Relaxed structures from a DFT study of a Si vacancy near the interface of SiO2 on Si(001) (model 3)

They can include metastable forms and reference structures, such as a clean host or a free molecule. Learned potentials proposed many of the starting structures, and made any amorphous part.

A periodic cell (H6O69Si132, charge -1, net moment 1 μB), relaxed in r2SCAN:
207
Lattice="10.8886 0 0 0 10.8886 0 0.5359 0.1607 30.0152" pbc="T T T"
O 8.286 2.552 0.265
O 3.194 7.562 0.608
Si 9.156 9.001 0.634
Si 1.322 1.121 0.677
Si 4.348 4.333 0.678
Si 7.173 1.479 0.839
Si 9.412 3.622 0.827
Si 7.462 7.295 0.763
Si 4.035 9 0.752
Si 0.084 7.654 1.403
Si 3.009 6.094 1.586
Si 8.285 5.378 1.934
Si 2.817 10.681 1.921
Si 5.566 2.76 2.045
Si 0.194 2.612 2.112
Si 5.764 8.194 2.099
Si 8.399 10.773 2.075
Si 1.659 4.204 3.128
Si 1.41 9.216 3.109
Si 9.758 6.662 3.23
Si 4.184 1.261 3.264
Si 9.767 1.217 3.437
Si 6.971 4.044 3.387
Si 4.375 6.771 3.368
Si 7 9.563 3.477
Si 2.846 2.699 4.581
Si 0.231 5.352 4.624
Si 2.883 8.1 4.614
Si 8.392 8.074 4.647
Si 8.364 2.643 4.697
Si 0.219 10.658 4.657
Si 5.563 10.893 4.733
Si 5.616 5.361 4.752
Si 1.531 1.268 5.971
Si 4.219 3.987 6.038
Si 9.737 4.021 6.02
Si 1.55 6.735 6.012
Si 7.002 6.752 6.05
Si 4.198 9.479 6.028
Si 6.962 1.338 6.072
Si 9.706 9.417 6.064
Si 0.17 2.62 7.374
Si 5.603 2.687 7.426
Si 2.883 5.376 7.401
Si 8.361 5.372 7.391
Si 0.188 8.077 7.406
Si 5.593 8.123 7.381
Si 2.872 10.849 7.397
Si 8.326 10.819 7.397
Si 4.231 1.319 8.756
Si 9.678 1.3 8.775
Si 1.522 3.997 8.751
Si 6.98 4.045 8.777
Si 9.709 6.728 8.765
Si 4.245 6.755 8.77
Si 1.514 9.475 8.764
Si 6.937 9.486 8.765
Si 2.895 2.674 10.137
Si 5.622 5.407 10.138
Si 11.057 5.356 10.122
Si 2.873 8.129 10.138
Si 8.312 8.095 10.086
Si 11.042 10.825 10.137
Si 5.572 10.871 10.124
Si 8.316 2.672 10.154
Si 1.533 1.307 11.49
Si 6.896 1.348 11.518
Si 4.262 4.046 11.505
Si 9.692 4.038 11.518
Si 1.522 6.722 11.486
Si 6.976 6.771 11.508
Si 4.211 9.535 11.499
Si 9.641 9.451 11.458
Si 11.074 2.665 12.841
Si 10.976 8.048 12.802
Si 5.594 8.178 12.804
Si 8.231 10.796 12.788
Si 2.929 5.411 12.869
Si 8.335 5.41 12.897
Si 2.865 10.879 12.925
Si 5.576 2.734 12.959
Si 9.605 1.276 14.052
Si 1.436 9.401 14.115
Si 1.574 4.024 14.207
Si 4.287 6.856 14.201
Si 6.895 9.491 14.246
Si 6.971 4.129 14.328
Si 9.666 6.764 14.309
Si 4.209 1.378 14.363
Si 10.883 10.718 15.378
Si 8.377 2.643 15.514
Si 2.816 8.143 15.52
Si 11.113 5.372 15.565
Si 8.257 8.155 15.643
Si 3.051 2.947 15.745
Si 5.769 5.73 15.659
Si 5.59 10.878 15.669
O 1.05 0.845 16.119
Si 10.103 3.639 16.751
Si 7.267 1.134 16.932
Si 4.217 4.601 16.869
Si 1.784 6.536 16.899
Si 4.004 9.611 16.882
Si 9.395 9.728 16.894
Si 0.808 2.004 17.225
O 2.331 2.586 17.236
Si 6.901 7.114 17.281
O 3.009 5.58 17.432
O 8.346 10.883 17.438
H 3.09 10.551 17.591
H 9.691 4.029 18.113
O 6.759 1.982 18.24
O 5.007 3.98 18.155
O 1.052 7.164 18.218
O 9.986 8.971 18.228
Si 5.362 8.535 18.406
O 11.158 1.263 18.558
Si 6.301 3.385 18.908
O 7.542 4.441 18.949
O 9.535 6.429 19.006
Si 10.602 7.661 18.969
Si 7.957 6.011 19.179
O 5.964 9.822 19.264
O 4.744 7.522 19.558
Si 10.89 1.26 20.145
O 5.822 3.112 20.414
O 9.303 1.198 20.525
O 11.018 8.139 20.459
O 0.648 2.606 20.726
Si 5.635 10.405 20.748
O 0.683 10.786 20.713
O 4.647 0.793 20.796
O 7.678 6.303 20.773
O 3.228 2.963 21.064
Si 4.528 7.674 21.165
Si 4.694 2.343 21.274
O 1.549 4.976 21.415
Si 10.929 9.462 21.391
O 7.026 10.885 21.394
O 3.001 7.271 21.51
Si 1.755 3.362 21.616
O 4.896 9.207 21.564
Si 8.578 0.283 21.666
O 9.359 9.752 21.691
O 5.473 6.688 22.018
Si 6.969 6.123 22.231
Si 2.265 6.093 22.343
O 6.91 4.575 22.719
O 5.178 2.522 22.81
O 0.83 9.216 22.769
O 8.705 1.032 23.084
O 1.486 2.866 23.131
O 3.373 5.246 23.166
O 1.246 6.727 23.418
O 7.673 6.982 23.412
Si 6.123 3.519 23.677
H 1.849 3.335 23.888
Si 0.627 8.126 23.944
O 9.952 7.918 24.191
O 7.146 2.598 24.52
Si 8.099 1.286 24.558
O 5.209 4.358 24.724
Si 3.844 5.222 24.706
Si 8.58 7.293 24.725
O 7.241 10.851 24.99
O 4.073 6.73 25.215
O 1.316 8.64 25.289
O 9.362 1.602 25.521
O 2.63 4.522 25.515
O 8.883 5.909 25.52
O 7.921 8.4 25.721
O 5.418 8.893 25.795
H 2.774 10.633 25.839
Si 6.866 9.613 25.986
O 0.666 3.046 26.379
Si 4.492 7.713 26.438
Si 2.088 9.482 26.437
Si 10.101 2.393 26.732
Si 1.958 3.903 26.857
Si 8.958 5.302 27.029
O 9.186 3.693 27.069
O 3.185 8.444 27.065
O 3.029 2.842 27.432
O 5.378 4.041 27.505
O 5.218 6.764 27.535
O 1.032 10.022 27.536
O 6.841 10.276 27.462
O 7.527 5.576 27.686
O 10.115 6.114 27.841
O 10.312 1.256 27.876
O 1.652 5.126 27.898
O 5.075 1.365 28.056
Si 5.99 5.441 28.09
Si 4.46 2.866 28.178
Si 10.922 10.793 28.559
Si 5.982 11.011 28.629
Si 11.311 5.658 28.865
O 9.787 9.747 29.077
O 5.073 9.86 29.337
H 7.553 7.304 29.377
O 10.78 4.286 29.531
O 7.05 0.8 29.62
H 2.467 2.025 29.595
O 4.218 3.35 29.703
O 5.897 5.35 29.7
O 0.796 0.28 29.928
O 0.774 6.782 29.992

A periodic cell (H6O69Si132, charge -1, net moment 1 μB), relaxed in r2SCAN:
207
Lattice="10.8886 0 0 0 10.8886 0 0.5359 0.1607 30.0152" pbc="T T T"
O 2.59 8.353 0.149
O 8.333 2.722 0.268
Si 1.238 7.477 0.597
Si 9.504 8.876 0.648
Si 3.843 9.339 0.642
Si 4.314 4.225 0.667
Si 1.31 1.214 0.777
Si 7.307 1.524 0.769
Si 9.461 3.793 0.849
Si 7.575 7.342 0.764
Si 2.662 5.591 1.863
Si 5.606 8.198 1.86
Si 5.66 2.776 2.048
Si 8.438 5.556 2.047
Si 8.489 10.734 2.016
Si 2.733 10.796 2.11
Si 0.082 2.625 2.174
Si 4.226 6.795 3.245
Si 4.198 1.366 3.316
Si 1.491 4.124 3.336
Si 1.302 9.274 3.331
Si 6.901 9.56 3.328
Si 7.017 4.159 3.384
Si 9.858 6.957 3.388
Si 9.672 1.239 3.499
Si 5.571 0.036 4.708
Si 2.86 2.741 4.688
Si 8.318 2.717 4.742
Si 0.166 5.474 4.746
Si 5.568 5.463 4.691
Si 2.874 8.156 4.666
Si 8.293 8.169 4.682
Si 0.178 10.771 4.776
Si 4.215 9.524 6.047
Si 1.504 1.345 6.06
Si 6.932 1.379 6.09
Si 4.223 4.093 6.063
Si 9.694 4.079 6.082
Si 1.561 6.797 6.09
Si 6.935 6.821 6.063
Si 9.627 9.503 6.111
Si 0.15 2.702 7.441
Si 5.578 2.741 7.436
Si 8.304 5.438 7.413
Si 0.143 8.142 7.424
Si 5.575 8.182 7.431
Si 2.863 10.885 7.421
Si 2.884 5.439 7.464
Si 8.292 10.897 7.456
Si 4.211 1.372 8.774
Si 9.661 1.364 8.823
Si 1.514 4.06 8.802
Si 6.952 4.092 8.8
Si 4.235 6.82 8.823
Si 9.678 6.78 8.781
Si 1.487 9.524 8.784
Si 6.92 9.542 8.809
Si 11.032 5.415 10.146
Si 8.299 8.146 10.115
Si 5.55 10.926 10.15
Si 2.88 2.717 10.168
Si 8.296 2.732 10.186
Si 5.606 5.452 10.171
Si 2.844 8.183 10.168
Si 11.028 10.874 10.166
Si 1.522 1.349 11.517
Si 6.881 1.396 11.539
Si 4.25 4.087 11.532
Si 9.681 4.087 11.544
Si 1.502 6.768 11.509
Si 6.97 6.812 11.531
Si 9.632 9.493 11.484
Si 4.191 9.586 11.52
Si 10.961 8.084 12.826
Si 5.582 8.22 12.812
Si 8.22 10.84 12.803
Si 11.062 2.706 12.86
Si 2.909 5.449 12.887
Si 8.327 5.452 12.922
Si 5.566 2.773 12.982
Si 2.852 10.92 12.95
Si 9.599 1.311 14.068
Si 1.427 9.432 14.127
Si 1.564 4.056 14.229
Si 4.279 6.892 14.203
Si 6.97 4.159 14.345
Si 9.663 6.793 14.334
Si 6.889 9.526 14.252
Si 4.203 1.413 14.38
Si 10.881 10.749 15.388
Si 8.378 2.675 15.533
Si 2.809 8.173 15.521
Si 11.102 5.391 15.595
Si 8.259 8.195 15.647
Si 5.761 5.76 15.653
Si 5.585 10.907 15.674
Si 3.046 2.975 15.761
O 1.063 0.876 16.109
Si 10.109 3.646 16.787
Si 7.266 1.154 16.93
Si 4.214 4.633 16.869
Si 1.787 6.564 16.899
Si 3.997 9.638 16.88
Si 9.399 9.759 16.909
Si 0.821 2.007 17.243
O 2.336 2.604 17.256
Si 6.901 7.137 17.26
O 3.011 5.611 17.438
O 8.345 10.91 17.449
H 3.092 10.57 17.61
O 6.749 2 18.233
O 5.007 4.011 18.152
H 9.705 4.023 18.155
O 1.067 7.207 18.215
O 9.988 8.999 18.245
Si 5.359 8.543 18.379
O 11.197 1.215 18.562
Si 6.303 3.409 18.891
O 7.546 4.461 18.924
O 9.546 6.44 18.96
Si 10.607 7.676 18.96
Si 7.967 6.031 19.137
O 5.968 9.821 19.243
O 4.73 7.527 19.522
Si 10.902 1.226 20.145
O 5.834 3.122 20.396
O 9.308 1.163 20.494
O 11.025 8.115 20.462
O 0.646 2.589 20.707
O 7.696 6.338 20.728
Si 5.626 10.401 20.723
O 4.645 0.794 20.763
O 0.678 10.762 20.759
O 3.239 2.962 21.015
Si 4.523 7.67 21.128
Si 4.702 2.344 21.238
O 1.565 4.956 21.419
Si 10.908 9.425 21.405
O 7.013 10.884 21.373
O 3.001 7.262 21.484
O 4.884 9.203 21.536
Si 8.572 0.244 21.624
Si 1.768 3.338 21.587
O 9.326 9.7 21.645
O 5.479 6.679 21.963
Si 6.978 6.126 22.174
Si 2.303 6.071 22.332
O 6.957 4.567 22.637
O 5.193 2.523 22.773
O 0.751 9.158 22.81
O 8.727 0.968 23.05
O 1.528 2.815 23.093
O 3.453 5.252 23.124
O 1.314 6.689 23.441
O 7.658 6.992 23.363
Si 6.183 3.509 23.605
H 1.964 3.237 23.841
Si 0.623 8.048 23.977
O 9.976 7.716 24.257
O 7.199 2.578 24.442
Si 8.077 1.218 24.502
O 5.313 4.362 24.669
Si 3.893 5.123 24.667
Si 8.527 7.227 24.713
O 7.164 10.821 24.919
O 2.716 4.214 25.321
O 4.017 6.582 25.332
O 1.301 8.595 25.315
O 9.313 1.444 25.513
O 8.631 5.814 25.511
O 7.927 8.393 25.676
O 5.412 8.837 25.67
H 2.826 10.573 25.707
Si 6.841 9.579 25.924
O 0.709 2.741 26.186
Si 4.52 7.688 26.409
Si 2.138 9.473 26.391
Si 1.988 3.618 26.642
Si 10.113 2.254 26.657
O 9.274 3.609 26.975
Si 8.895 5.189 26.989
O 3.236 8.448 27.035
O 3.058 2.662 27.378
O 5.207 4.216 27.43
O 6.827 10.21 27.419
O 5.383 6.888 27.527
O 1.145 10.093 27.498
O 1.592 4.868 27.573
O 10.112 6.034 27.66
O 5.333 1.514 27.791
O 7.537 5.359 27.834
O 10.296 1.206 27.879
Si 4.51 2.88 28.057
Si 5.962 5.491 28.121
Si 6.093 0.267 28.521
Si 0.515 5.59 28.548
Si 11.023 10.796 28.552
O 9.978 9.678 29.1
O 1.253 6.843 29.238
O 5.014 10.258 29.331
H 7.83 7.21 29.353
O 7.213 0.926 29.474
O 4.355 3.213 29.629
O 10.89 4.481 29.594
O 5.702 5.436 29.721
H 2.495 2.252 29.823
O 0.916 0.375 29.876

A periodic cell (H6O69Si132, charge -1, net moment 1 μB), relaxed in r2SCAN:
207
Lattice="10.8886 0 0 0 10.8886 0 0.5359 0.1607 30.0152" pbc="T T T"
O 8.297 2.602 0.204
O 2.288 8.38 0.377
Si 9.362 9.018 0.594
Si 3.665 9.3 0.631
Si 1.295 1.308 0.733
Si 4.465 4.088 0.686
Si 7.505 7.381 0.703
Si 7.251 1.458 0.791
Si 9.374 3.711 0.811
Si 0.687 8.006 0.981
Si 5.517 8.171 1.811
Si 8.341 5.5 1.928
Si 2.814 0.064 2.028
Si 2.913 5.263 1.998
Si 8.412 10.713 2.032
Si 5.747 2.727 2.101
Si 10.891 2.582 2.171
Si 9.933 6.809 3.071
Si 1.441 9.369 3.127
Si 4.267 1.361 3.333
Si 4.279 6.725 3.25
Si 6.864 9.479 3.301
Si 1.489 3.984 3.354
Si 7.045 4.145 3.394
Si 9.642 1.182 3.499
Si 8.383 8.063 4.507
Si 0.158 5.429 4.64
Si 2.871 8.124 4.56
Si 2.882 2.658 4.712
Si 8.332 2.684 4.741
Si 5.606 5.423 4.713
Si 0.189 10.689 4.685
Si 5.592 10.861 4.704
Si 1.514 1.246 6.027
Si 9.73 4.044 6.043
Si 1.544 6.769 5.992
Si 7.019 6.787 6.003
Si 9.639 9.418 6.012
Si 4.212 9.461 6
Si 6.939 1.341 6.071
Si 4.23 4.056 6.054
Si 0.174 2.647 7.392
Si 5.584 2.697 7.42
Si 2.876 5.424 7.403
Si 8.338 5.391 7.382
Si 0.148 8.094 7.367
Si 5.613 8.135 7.364
Si 2.876 10.814 7.398
Si 8.32 10.836 7.387
Si 4.216 1.324 8.746
Si 9.697 6.74 8.75
Si 1.489 9.467 8.749
Si 9.676 1.312 8.77
Si 1.528 4.026 8.752
Si 6.969 4.053 8.767
Si 4.253 6.782 8.764
Si 6.936 9.505 8.758
Si 2.89 2.686 10.13
Si 8.312 2.685 10.145
Si 5.616 5.416 10.129
Si 11.049 5.375 10.113
Si 2.864 8.139 10.127
Si 8.31 8.111 10.075
Si 11.04 10.835 10.128
Si 5.569 10.886 10.115
Si 1.528 1.318 11.48
Si 6.894 1.36 11.509
Si 4.261 4.054 11.497
Si 9.689 4.051 11.506
Si 1.52 6.732 11.479
Si 6.975 6.782 11.494
Si 9.64 9.461 11.45
Si 4.202 9.551 11.485
Si 11.07 2.676 12.829
Si 10.977 8.06 12.795
Si 5.589 8.19 12.786
Si 8.231 10.807 12.778
Si 2.926 5.418 12.86
Si 8.333 5.422 12.885
Si 2.863 10.893 12.916
Si 5.576 2.744 12.952
Si 9.606 1.286 14.043
Si 1.437 9.414 14.106
Si 1.571 4.031 14.197
Si 4.287 6.866 14.184
Si 6.891 9.5 14.23
Si 6.973 4.139 14.316
Si 9.667 6.773 14.298
Si 4.209 1.387 14.355
Si 10.884 10.727 15.37
Si 8.379 2.653 15.502
Si 2.82 8.153 15.505
Si 11.111 5.378 15.555
Si 5.77 5.74 15.642
Si 8.256 8.164 15.627
Si 3.05 2.955 15.735
Si 5.59 10.886 15.658
O 1.048 0.849 16.123
Si 10.103 3.645 16.744
Si 7.27 1.142 16.917
Si 4.219 4.61 16.852
Si 1.789 6.544 16.879
Si 4.006 9.617 16.874
Si 9.394 9.735 16.88
Si 0.81 2.012 17.224
O 2.332 2.595 17.228
Si 6.903 7.122 17.263
O 3.013 5.589 17.416
O 8.348 10.892 17.425
H 3.092 10.556 17.584
O 5.012 3.99 18.137
H 9.688 4.033 18.106
O 6.764 1.992 18.224
O 1.06 7.178 18.196
O 9.988 8.978 18.214
Si 5.369 8.538 18.393
O 11.167 1.28 18.566
Si 6.305 3.396 18.89
O 7.545 4.453 18.937
Si 10.607 7.664 18.945
O 9.544 6.43 18.973
Si 7.965 6.022 19.158
O 5.976 9.823 19.252
O 4.756 7.524 19.546
Si 10.897 1.257 20.152
O 5.828 3.118 20.394
O 11.026 8.129 20.438
O 9.31 1.195 20.531
Si 5.643 10.405 20.735
O 0.683 10.775 20.708
O 4.656 0.794 20.777
O 0.655 2.595 20.751
O 7.701 6.328 20.752
O 3.241 2.957 21.058
Si 4.543 7.675 21.152
Si 4.709 2.343 21.258
O 1.575 4.966 21.425
Si 10.926 9.446 21.373
O 7.028 10.889 21.389
O 3.018 7.267 21.5
Si 1.774 3.352 21.626
O 4.901 9.21 21.551
Si 8.583 0.265 21.659
O 9.351 9.727 21.658
O 5.498 6.699 22.005
Si 6.995 6.133 22.21
Si 2.296 6.088 22.343
O 6.945 4.576 22.67
O 5.207 2.523 22.789
O 0.811 9.195 22.758
O 8.727 0.979 23.092
O 1.526 2.859 23.143
O 3.419 5.264 23.165
O 1.274 6.715 23.417
O 7.694 6.975 23.407
Si 6.166 3.523 23.638
H 1.9 3.323 23.898
Si 0.641 8.107 23.939
O 9.978 7.866 24.222
O 7.192 2.609 24.48
Si 8.127 1.29 24.557
O 5.274 4.367 24.694
Si 3.903 5.215 24.701
Si 8.579 7.286 24.736
O 7.257 10.887 25.05
O 4.125 6.707 25.255
O 1.353 8.642 25.261
O 9.394 1.631 25.5
O 2.705 4.474 25.492
O 8.813 5.918 25.576
O 7.936 8.418 25.709
O 5.432 8.914 25.762
H 2.836 10.629 25.769
Si 6.881 9.619 26.002
O 0.7 3.061 26.315
Si 4.526 7.739 26.439
Si 2.131 9.503 26.389
Si 10.136 2.431 26.699
Si 1.994 3.891 26.827
O 3.209 8.462 27.044
O 9.225 3.717 27.075
Si 8.95 5.317 27.082
O 3.032 2.828 27.468
O 5.302 4.16 27.463
O 1.066 10.077 27.457
O 6.846 10.191 27.517
O 5.288 6.862 27.576
O 5.221 1.419 27.755
O 1.671 5.126 27.834
O 7.533 5.52 27.808
O 10.358 1.323 27.856
O 10.128 6.132 27.86
Si 4.531 2.853 28.068
Si 5.967 5.493 28.138
Si 11.019 10.879 28.512
Si 5.96 0.191 28.553
Si 11.383 5.704 28.834
O 9.877 9.872 29.072
H 7.747 7.295 29.29
O 4.85 10.113 29.252
O 6.985 0.868 29.593
O 10.863 4.373 29.596
O 4.483 3.086 29.663
O 5.753 5.373 29.744
O 1.014 0.407 29.791
H 2.397 2.467 29.841
O 0.973 6.867 29.848

A periodic cell (H6O69Si132), relaxed in r2SCAN:
207
Lattice="10.8886 0 0 0 10.8886 0 0.5359 0.1607 30.0152" pbc="T T T"
O 8.384 2.63 0.302
Si 9.009 9.033 0.523
Si 1.223 1.246 0.664
Si 4.328 4.139 0.722
Si 7.346 7.313 0.683
Si 7.245 1.551 0.758
Si 9.45 3.734 0.872
Si 4.304 9.64 0.887
Si 10.771 7.681 1.235
Si 2.712 5.436 1.796
O 1.161 8.549 1.8
Si 8.242 5.447 1.927
Si 2.841 0.137 1.998
Si 5.682 2.749 2.039
Si 5.575 8.062 2.021
Si 8.289 10.733 2.003
Si 0.094 2.597 2.191
Si 9.752 6.682 3.195
Si 1.635 9.395 3.169
Si 1.597 4.02 3.317
Si 4.175 6.595 3.259
Si 9.654 1.158 3.425
Si 4.302 1.391 3.368
Si 6.992 4.081 3.396
Si 6.886 9.493 3.403
Si 0.183 5.353 4.642
Si 2.907 8.045 4.623
Si 8.357 8.059 4.602
Si 0.182 10.66 4.637
Si 8.336 2.639 4.708
Si 2.873 2.662 4.73
Si 5.588 5.393 4.719
Si 5.563 10.849 4.753
Si 1.517 1.21 6.008
Si 9.719 4 6.037
Si 1.515 6.732 6.019
Si 6.992 6.741 6.036
Si 4.205 9.435 6.045
Si 9.672 9.407 6.038
Si 6.95 1.324 6.085
Si 4.242 4.026 6.083
Si 0.17 2.607 7.386
Si 5.594 2.673 7.444
Si 2.869 5.39 7.419
Si 8.339 5.355 7.393
Si 0.151 8.069 7.402
Si 5.609 8.105 7.397
Si 2.857 10.789 7.416
Si 8.326 10.815 7.4
Si 4.215 1.297 8.756
Si 9.678 1.289 8.786
Si 1.522 3.987 8.759
Si 6.973 4.029 8.79
Si 9.691 6.709 8.766
Si 4.242 6.754 8.786
Si 1.491 9.443 8.78
Si 6.943 9.479 8.773
Si 2.89 2.659 10.143
Si 11.049 5.344 10.123
Si 5.614 5.393 10.147
Si 8.309 8.083 10.094
Si 11.037 10.812 10.149
Si 5.569 10.861 10.125
Si 8.316 2.662 10.163
Si 2.864 8.114 10.154
Si 1.529 1.296 11.498
Si 6.893 1.337 11.521
Si 4.259 4.031 11.512
Si 9.691 4.028 11.526
Si 1.517 6.703 11.494
Si 6.972 6.759 11.514
Si 9.639 9.436 11.468
Si 4.207 9.527 11.503
Si 11.073 2.656 12.848
Si 10.976 8.034 12.81
Si 5.591 8.169 12.807
Si 8.229 10.785 12.791
Si 2.926 5.396 12.876
Si 8.335 5.401 12.903
Si 2.866 10.871 12.931
Si 5.58 2.724 12.964
Si 9.604 1.265 14.055
Si 1.439 9.389 14.119
Si 1.572 4.014 14.215
Si 4.285 6.846 14.203
Si 6.895 9.481 14.248
Si 6.974 4.12 14.335
Si 9.668 6.751 14.317
Si 4.214 1.369 14.365
Si 10.888 10.71 15.38
Si 8.383 2.635 15.52
Si 2.819 8.134 15.525
Si 11.114 5.36 15.579
Si 8.262 8.15 15.643
Si 3.059 2.94 15.743
Si 5.772 5.726 15.658
Si 5.594 10.871 15.671
O 1.058 0.84 16.111
Si 10.111 3.62 16.765
Si 7.272 1.126 16.935
Si 4.222 4.594 16.87
Si 1.789 6.529 16.907
Si 4.005 9.609 16.882
Si 9.403 9.721 16.898
Si 0.826 1.988 17.231
O 2.346 2.574 17.233
Si 6.904 7.113 17.276
O 3.014 5.57 17.433
O 8.353 10.876 17.437
H 3.088 10.55 17.584
H 9.695 4.007 18.126
O 6.765 1.976 18.239
O 5.014 3.972 18.15
O 1.065 7.164 18.226
O 9.995 8.966 18.23
Si 5.37 8.54 18.404
O 11.204 1.239 18.57
Si 6.311 3.382 18.904
O 7.55 4.439 18.936
O 9.545 6.421 18.99
Si 10.61 7.655 18.972
Si 7.967 6.009 19.163
O 5.976 9.826 19.259
O 4.747 7.529 19.552
Si 10.911 1.245 20.153
O 5.838 3.115 20.412
O 9.317 1.185 20.496
O 11.014 8.128 20.467
O 0.658 2.594 20.743
Si 5.642 10.414 20.742
O 0.687 10.772 20.744
O 4.651 0.799 20.786
O 7.685 6.314 20.752
O 3.243 2.97 21.054
Si 4.534 7.686 21.158
Si 4.705 2.347 21.266
O 1.573 4.971 21.438
Si 10.916 9.447 21.404
O 7.027 10.906 21.394
O 3.009 7.279 21.509
Si 8.585 0.287 21.644
Si 1.773 3.355 21.621
O 4.902 9.217 21.559
O 9.343 9.743 21.685
O 5.485 6.705 22.01
Si 6.977 6.131 22.207
Si 2.297 6.094 22.351
O 6.92 4.583 22.691
O 5.186 2.529 22.805
O 0.782 9.19 22.8
O 8.746 1.055 23.052
O 1.527 2.858 23.14
O 3.426 5.279 23.179
O 1.289 6.715 23.443
O 7.686 6.981 23.394
Si 6.141 3.53 23.655
H 1.906 3.332 23.885
Si 0.631 8.09 23.969
O 9.979 7.805 24.267
Si 8.12 1.305 24.514
O 7.177 2.619 24.494
O 5.249 4.365 24.724
Si 3.887 5.231 24.719
Si 8.553 7.263 24.733
O 7.247 10.868 24.916
O 4.115 6.72 25.292
O 1.326 8.628 25.307
O 9.359 1.599 25.52
O 2.664 4.513 25.501
O 8.724 5.886 25.581
O 7.916 8.417 25.689
O 5.418 8.945 25.78
H 2.739 10.671 25.813
Si 6.882 9.643 25.919
O 0.625 3.119 26.331
Si 2.085 9.511 26.426
Si 4.513 7.77 26.458
Si 10.089 2.42 26.71
Si 1.928 3.944 26.823
O 9.139 3.678 27.1
Si 8.856 5.276 27.079
O 3.209 8.514 27.08
O 6.907 10.324 27.396
O 2.945 2.866 27.476
O 5.187 4.219 27.487
O 1.033 10.034 27.542
O 5.262 6.915 27.622
O 5.166 1.487 27.752
O 1.608 5.201 27.826
O 7.457 5.492 27.828
O 10.366 1.316 27.87
O 10.024 6.101 27.869
Si 4.438 2.908 28.089
Si 5.895 5.519 28.173
Si 6.144 0.385 28.444
Si 10.927 10.834 28.538
Si 11.289 5.702 28.819
O 9.725 9.841 29.006
O 7.213 1.157 29.346
H 7.455 7.251 29.308
O 5.283 10.282 29.43
H 2.314 2.237 29.618
O 10.874 4.356 29.602
O 4.36 3.119 29.687
O 5.698 5.374 29.777
O 0.815 0.289 29.923
O 0.741 6.89 29.895
